Relaxed point defects in SrB2Se4 (P21/c)

Each is one defect in a periodic cell, named by the atoms that it adds and removes. Nearby atoms may have rearranged, and its site needn't be the most stable one. Unless it was free, the lattice is the bulk crystal's, which may come from another functional.

B in place of one Se atom (B25Se47Sr12, charge +1), loosely relaxed in r2SCAN:
84
Lattice="-9.0255 0 6.1272 2.3714 0 12.2335 0 15.0371 0" pbc="T T T"
Sr -1.748 9.11 1.27
Se -1.592 3.594 2.959
Se -0.667 11.448 3.129
Se -4.856 4.53 3.376
B -4.941 8.778 3.523
Se -3.241 7.618 3.94
Se -3.906 1.437 4.054
B -3.297 3.407 4.111
Sr -2.991 13.342 4.35
Sr -0.576 6.037 4.731
B -0.104 10.887 5.048
Se 0.644 8.979 5.142
B -6.84 10.937 5.081
Se -6.175 8.986 5.153
Se -6.91 0.085 5.268
B -5.175 1.222 5.659
Se -5.322 12.062 5.871
Se -2.699 3.946 6.045
Se -1.827 11 6.161
Se -8.551 11.175 6.204
Se -5.921 2.943 6.409
Se 0.833 2.818 6.456
B -6.035 13.8 6.636
B 0.612 13.665 6.689
Se -5.187 6.059 7.027
Se -4.276 14.914 7.003
B -4.438 4.147 7.14
Sr -4.039 9.011 7.399
Sr -8.356 1.607 7.782
B -1.249 11.546 8.083
B -7.956 11.654 8.149
Se -0.738 13.566 8.061
Sr -1.707 1.702 8.187
Se -1.295 7.443 8.292
Se -8.084 7.456 8.268
Se -7.257 13.601 8.285
B -6.399 6.268 8.677
B 0.394 6.261 8.658
Se 0.369 10.513 8.801
Se -6.428 10.504 8.888
Se -3.853 3.748 9.101
Se -2.926 11.342 9.247
Se -0.315 4.549 9.477
Se -7.141 4.552 9.457
B -7.166 8.78 9.63
B -0.346 8.788 9.604
Se -5.472 7.595 10.025
Se 1.351 7.603 9.975
Se -6.125 1.503 10.135
Se 0.658 1.467 10.135
B 1.26 3.445 10.194
B -5.564 3.502 10.204
Sr 1.742 13.453 10.252
Sr -5.04 13.434 10.514
Sr -2.707 6.04 10.994
B -2.256 10.91 11.175
Se -2.342 0.142 11.336
Se -1.529 8.987 11.271
B -7.296 1.332 11.672
B -0.593 1.249 11.753
Se -0.717 12.089 11.844
Se -7.629 12.116 11.88
Se -4.983 3.997 12.133
Se 1.878 3.974 12.116
Se -3.962 11.071 12.328
Se -1.336 2.975 12.504
B -7.556 14.989 12.457
B -1.431 13.784 12.661
Se -7.462 6.036 13.117
Se 0.297 14.914 13.062
B -6.698 4.142 13.249
Se -0.508 6.07 13.212
B 0.17 4.124 13.269
Sr -6.199 9.019 13.519
Se -5.928 14.642 13.505
Sr -3.718 1.69 14.032
B -3.346 11.624 14.239
Se -2.654 13.575 14.292
Se -3.466 7.411 14.413
B -1.755 6.252 14.832
Se -1.816 10.486 14.983
Se -6.075 3.67 15.167
Se -5.055 11.413 15.38
Sr -4.955 6.005 17.018

B in place of one Se atom (B25Se47Sr12, charge +3), relaxed in r2SCAN:
84
Lattice="-9.0255 0 6.1272 2.3714 0 12.2335 0 15.0371 0" pbc="T T T"
Sr -1.715 9.099 1.377
Se -1.582 3.583 2.984
Se -0.597 11.552 3.122
Se -4.847 4.548 3.412
B -4.961 8.812 3.485
Se -3.281 7.669 3.983
Sr -3.129 13.434 4.045
Se -3.879 1.458 4.082
B -3.283 3.427 4.14
Sr -0.64 6.032 4.689
B -6.855 10.938 5.027
B 0.112 10.984 4.963
Se -6.232 8.986 5.082
Se -6.837 0.076 5.235
Se 0.542 9.005 5.157
B -5.121 1.214 5.688
Se -5.284 12.017 5.799
Se -2.702 3.978 6.073
Se -8.552 11.14 6.194
Se -1.385 11.778 6.197
Se 0.83 2.697 6.407
Se -5.895 2.891 6.467
B -5.952 13.762 6.58
B -0.27 13.366 6.769
Se -5.265 6.034 7.022
Se -4.177 14.848 6.97
B -4.447 4.155 7.164
Sr -4.13 8.879 7.352
Sr -8.374 1.636 7.784
B -7.917 11.668 8.091
Sr -1.693 1.828 8.249
Se -7.196 13.6 8.213
Se -8.114 7.453 8.282
Se -1.316 7.492 8.318
B -1.145 11.617 8.392
B 0.347 6.246 8.641
Se -0.704 13.659 8.624
B -6.445 6.253 8.689
Se -6.438 10.462 8.844
Se 0.449 10.514 8.885
Se -3.884 3.813 9.136
Se -2.897 11.134 9.215
Se -7.19 4.543 9.467
Se -0.348 4.549 9.507
B -7.217 8.764 9.639
B -0.307 8.77 9.64
Se 1.362 7.554 9.935
Se -5.527 7.587 10.049
Se -6.08 1.487 10.135
Se 0.68 1.487 10.208
B -5.598 3.537 10.207
B 1.246 3.474 10.236
Sr -4.761 13.493 10.185
Sr 1.835 13.527 10.566
Sr -2.698 6.08 11.072
B -2.243 10.845 11.205
Se -1.421 8.981 11.347
Se -2.408 0.281 11.37
Se -7.159 11.904 11.657
B -6.977 1.347 11.847
B -0.612 1.305 11.797
Se -0.785 12.153 11.833
Se -5.02 3.999 12.149
Se 1.891 4.018 12.139
Se -3.968 11.028 12.275
B -7.773 13.566 12.356
Se -1.332 3.03 12.552
B -1.55 13.838 12.628
Se -6.316 14.784 12.876
Se -7.561 5.966 13.079
Se 0.21 14.922 13.124
B -6.74 4.106 13.259
B 0.193 4.155 13.308
Se -0.474 6.095 13.27
Sr -6.175 8.906 13.474
Sr -3.675 1.77 14.116
B -3.408 11.618 14.184
Se -2.888 13.616 14.158
Se -3.447 7.419 14.372
B -1.755 6.267 14.858
Se -1.84 10.528 14.94
Se -6.109 3.658 15.168
Se -5.113 11.43 15.329
Sr -4.977 6.019 16.985

B in place of one Se atom (B25Se47Sr12, charge -1), loosely relaxed in r2SCAN:
84
Lattice="-9.0255 0 6.1272 2.3714 0 12.2335 0 15.0371 0" pbc="T T T"
Sr -1.806 9.084 1.284
Se -1.539 3.495 3.014
Se -0.671 11.454 3.106
Se -4.813 4.505 3.508
B -4.986 8.737 3.476
Se -3.262 7.645 3.955
B -3.187 3.497 4.281
Sr -2.871 13.547 4.333
Se -3.928 1.566 4.512
Sr -0.374 5.988 4.665
B -6.919 10.889 4.987
B -0.045 10.95 5.029
Se -7.159 14.971 5.027
Se -6.231 8.948 5.092
Se 0.624 8.992 5.092
Se -0.097 0.071 5.203
Se -5.391 12.029 5.695
Se -2.505 4.31 6.082
Se -8.618 11.054 6.156
Se -1.758 11.132 6.166
Se 0.839 2.945 6.383
B -6.178 13.774 6.38
B -4.498 1.396 6.465
B 0.777 13.789 6.568
B -4.796 2.799 7.028
Se -5.183 6.094 7.007
Se -4.318 14.591 7.127
B -4.24 4.301 7.206
Sr -4.023 9.093 7.303
Sr -7.758 1.703 7.45
Sr -1.716 1.654 7.691
B -7.998 11.633 8.061
B -1.146 11.638 8.102
Se -7.346 13.581 8.099
Se -8.057 7.437 8.236
Se -0.48 13.587 8.183
Se -1.3 7.431 8.32
B -6.349 6.276 8.665
B 0.415 6.276 8.705
Se -6.44 10.506 8.811
Se 0.375 10.481 8.844
Se -3.747 3.697 9.211
Se -2.863 11.414 9.228
Se -7.038 4.516 9.393
Se -0.319 4.578 9.503
B -7.155 8.791 9.595
B -0.38 8.781 9.629
Se -5.453 7.62 10.019
Se 1.345 7.631 10.032
Se -6.182 1.485 10.118
Se 0.417 1.484 10.119
B -5.512 3.435 10.249
B 1.187 3.395 10.225
Sr -5.119 13.503 10.328
Sr 1.656 13.495 10.496
Sr -2.68 5.988 11.118
B -2.269 10.943 11.172
Se -1.579 8.994 11.281
Se -2.457 0.115 11.439
B -7.427 1.234 11.744
B -0.738 1.254 11.811
Se -7.523 12.063 11.905
Se -0.755 12.088 11.922
Se 1.851 3.91 12.139
Se -4.953 3.913 12.201
Se -3.999 11.15 12.269
Se -1.426 2.967 12.642
B -1.493 13.8 12.716
Se -6.513 14.929 13.068
Se 0.19 14.957 13.149
Se -7.382 6.045 13.198
B -6.689 4.094 13.286
Se -0.478 6.014 13.313
B 0.165 4.038 13.37
Sr -6.248 9.076 13.459
B -3.415 11.612 14.219
Sr -3.776 1.482 14.403
Se -3.5 7.316 14.401
Se -2.682 13.537 14.369
B -1.765 6.219 14.908
Se -1.891 10.433 14.921
Se -6.111 3.585 15.229
Se -5.153 11.395 15.298
Sr -5.014 6.035 17.012

B in place of one Se atom (B25Se47Sr12, charge -3), relaxed in r2SCAN:
84
Lattice="-9.0255 0 6.1272 2.3714 0 12.2335 0 15.0371 0" pbc="T T T"
Sr -1.741 9.064 1.32
Se -1.559 3.567 2.918
Se -0.633 11.473 3.159
Se -4.809 4.499 3.363
B -4.985 8.718 3.49
Se -3.245 7.586 3.911
B -3.209 3.436 4.151
Se -3.889 1.503 4.305
Sr -2.899 13.554 4.538
Sr -0.475 5.958 4.786
B -6.859 10.897 5.029
Se -6.253 8.923 5.091
B 0.012 10.967 5.09
Se -6.795 0.143 5.21
Se 0.662 9.014 5.183
Se -0.098 0.027 5.26
Sr -7.027 5.212 5.275
B -5.601 1.869 5.486
Se -5.33 12.008 5.793
Se -2.661 4.142 6.012
Se -8.574 11.108 6.183
Se -1.689 11.152 6.236
Se 0.794 2.945 6.389
B -5.779 3.06 6.481
B -5.887 13.802 6.623
B 0.828 13.785 6.63
B -4.619 4.072 7.056
Se -4.974 6.185 7.217
Sr -4.037 9.187 7.308
Se -4.086 14.383 7.388
Sr -1.942 1.542 7.577
Sr -7.931 1.823 7.567
B -7.96 11.671 8.106
Se -7.318 13.622 8.135
B -1.063 11.627 8.174
Se -1.266 7.475 8.31
Se -0.388 13.569 8.276
Se -8.041 7.476 8.355
B 0.45 6.299 8.69
B -6.272 6.342 8.766
Se -6.421 10.536 8.864
Se 0.458 10.467 8.896
Se -3.877 3.605 9.053
Se -2.777 11.384 9.299
Se -0.346 4.594 9.406
Se -7.04 4.648 9.551
B -7.14 8.828 9.68
B -0.296 8.758 9.663
Se 0.318 1.477 9.983
Se 1.4 7.6 10.033
Se -6.24 1.478 10.135
B 1.117 3.374 10.128
Se -5.395 7.737 10.103
B -5.535 3.412 10.234
Sr -5.041 13.488 10.281
Sr 1.79 13.638 10.529
Sr -2.727 5.925 10.935
B -2.176 10.909 11.222
Se -1.503 8.961 11.326
Se -2.446 0.052 11.444
B -0.758 1.247 11.724
B -7.449 1.244 11.77
Se -0.656 12.087 11.945
Se -7.458 12.078 11.951
Se 1.724 3.812 12.059
Se -4.952 3.871 12.19
Se -3.91 11.158 12.319
Se -1.485 2.949 12.556
B -1.416 13.797 12.727
Se -6.492 14.956 13.111
Se 0.255 15.015 13.06
Se -0.52 6.023 13.167
Se -7.362 6.056 13.172
B 0.09 4.046 13.269
B -6.701 4.09 13.256
Sr -6.159 9.042 13.547
B -3.325 11.638 14.264
Sr -3.726 1.588 14.38
Se -3.479 7.348 14.386
Se -2.569 13.553 14.413
B -1.76 6.222 14.789
Se -1.835 10.43 14.989
Se -6.152 3.55 15.183
Se -5.081 11.47 15.344

B in place of one Se atom (B25Se47Sr12, charge +2, atomic moments summing to 0.5 μB), loosely relaxed in r2SCAN:
84
Lattice="-9.0255 0 6.1272 2.3714 0 12.2335 0 15.0371 0" pbc="T T T"
Sr -1.712 9.104 1.349
Se -1.59 3.597 2.999
Se -0.581 11.545 3.096
Se -4.862 4.554 3.409
B -4.96 8.803 3.487
Se -3.275 7.653 3.982
Se -3.909 1.463 4.057
B -3.302 3.429 4.138
Sr -3.047 13.467 4.102
Sr -0.608 6.053 4.739
B 0.175 11.038 4.948
B -6.851 10.946 5.013
Se -6.223 8.99 5.088
Se 0.567 9.042 5.129
Se -6.883 0.079 5.221
B -5.163 1.215 5.658
Se -5.276 12.033 5.766
Se -2.714 3.963 6.075
Se -8.562 11.175 6.146
Se -1.321 11.826 6.202
Se 0.836 2.71 6.432
Se -5.929 2.891 6.454
B -5.973 13.762 6.551
B -0.287 13.527 6.778
Se -4.216 14.873 6.949
Se -5.257 6.006 7.05
B -4.46 4.115 7.171
Sr -4.104 8.882 7.327
Sr -8.374 1.603 7.797
B -7.909 11.654 8.052
Sr -1.674 1.736 8.179
Se -7.175 13.578 8.199
Se -8.142 7.382 8.303
Se -1.288 7.513 8.305
B -1.15 11.668 8.358
B 0.371 6.265 8.648
B -6.446 6.213 8.712
Se -6.436 10.396 8.74
Se -0.833 13.719 8.664
Se 0.452 10.555 8.874
Se -3.897 3.722 9.139
Se -2.889 11.106 9.195
Se -7.184 4.498 9.487
Se -0.345 4.571 9.503
B -7.217 8.752 9.607
B -0.284 8.805 9.634
Se 1.387 7.587 9.93
Se -5.526 7.571 10.041
Se -6.141 1.417 10.174
Se 0.634 1.503 10.2
B -5.607 3.462 10.232
B 1.231 3.475 10.243
Sr -4.744 13.483 10.171
Sr 1.754 13.517 10.424
Sr -2.698 6.055 11.054
B -2.232 10.847 11.188
Se -1.408 8.98 11.338
Se -2.428 0.289 11.443
Se -7.121 12.003 11.565
B -0.626 1.314 11.812
Se -0.781 12.154 11.831
B -6.978 1.296 11.942
Se -5.012 3.963 12.16
Se 1.878 4.005 12.152
Se -3.941 11.047 12.276
B -7.788 13.594 12.426
Se -1.345 3.033 12.578
B -1.532 13.837 12.656
Se -7.525 5.972 13.094
Se -6.313 14.809 13.062
Se 0.233 14.927 13.112
B -6.74 4.087 13.272
B 0.183 4.16 13.32
Se -0.491 6.099 13.258
Sr -6.194 8.973 13.437
Sr -3.708 1.702 14.117
B -3.375 11.617 14.188
Se -2.812 13.598 14.228
Se -3.462 7.416 14.377
B -1.765 6.267 14.854
Se -1.826 10.507 14.947
Se -6.111 3.654 15.191
Se -5.089 11.422 15.312
Sr -4.971 6.027 17.015

B in place of one Se atom (B25Se47Sr12, charge -2, atomic moments summing to 0.5 μB), relaxed in r2SCAN:
84
Lattice="-9.0255 0 6.1272 2.3714 0 12.2335 0 15.0371 0" pbc="T T T"
Sr -1.741 9.095 1.358
Se -1.585 3.531 2.928
Se -0.63 11.481 3.182
Se -4.832 4.52 3.353
B -4.981 8.726 3.529
Se -3.238 7.592 3.931
B -3.272 3.411 4.12
Se -4.022 1.507 4.191
Sr -2.911 13.551 4.556
Sr -0.49 5.913 4.77
Sr -7.166 5.65 4.963
Se -6.234 8.935 5.138
B -6.86 10.908 5.061
B 0.013 10.957 5.103
Se -6.817 0.105 5.241
Se 0.649 8.994 5.177
Se -0.113 0.029 5.274
B -5.653 1.786 5.445
Se -5.321 12.005 5.83
Se -2.715 4.042 6.017
Se -8.568 11.109 6.213
Se -1.684 11.144 6.256
B -5.665 3.036 6.392
Se 0.781 2.954 6.378
B 0.826 13.779 6.633
B -5.873 13.791 6.674
B -4.571 4.093 7.058
Se -5.055 6.151 7.115
Sr -4.015 9.163 7.355
Se -4.075 14.416 7.401
Sr -7.894 1.827 7.543
Sr -1.843 1.503 7.727
B -7.953 11.665 8.138
B -1.059 11.618 8.191
Se -7.302 13.613 8.179
Se -8.067 7.462 8.336
Se -1.268 7.463 8.34
Se -0.367 13.559 8.295
B -6.315 6.314 8.701
B 0.448 6.285 8.684
Se -6.418 10.513 8.883
Se 0.46 10.456 8.919
Se -3.869 3.632 9.047
Se -2.771 11.38 9.319
Se -7.065 4.58 9.44
Se -0.322 4.575 9.424
B -0.296 8.748 9.687
B -7.148 8.8 9.676
Se 0.424 1.473 10.044
Se 1.416 7.575 10.027
Se -6.233 1.467 10.126
Se -5.424 7.657 10.069
B -5.547 3.411 10.201
B 1.175 3.392 10.151
Sr -5.019 13.479 10.294
Sr 1.783 13.596 10.564
Sr -2.703 5.928 10.951
B -2.173 10.905 11.243
Se -2.411 0.067 11.436
Se -1.495 8.955 11.353
B -0.712 1.253 11.75
B -7.464 1.247 11.757
Se -7.455 12.07 11.96
Se -0.657 12.082 11.975
Se -4.972 3.912 12.146
Se 1.794 3.891 12.075
Se -3.91 11.144 12.336
Se -1.44 2.977 12.531
B -1.414 13.797 12.748
Se -6.5 14.969 13.096
Se 0.255 15.014 13.105
B -6.713 4.103 13.238
Se -0.503 6.049 13.191
Se -7.376 6.063 13.155
B 0.122 4.075 13.274
Sr -6.18 9.079 13.531
Sr -3.775 1.576 14.194
B -3.33 11.635 14.278
Se -3.501 7.352 14.435
Se -2.593 13.557 14.415
B -1.753 6.237 14.808
Se -1.84 10.433 15.013
Se -6.123 3.571 15.161
Se -5.077 11.462 15.371
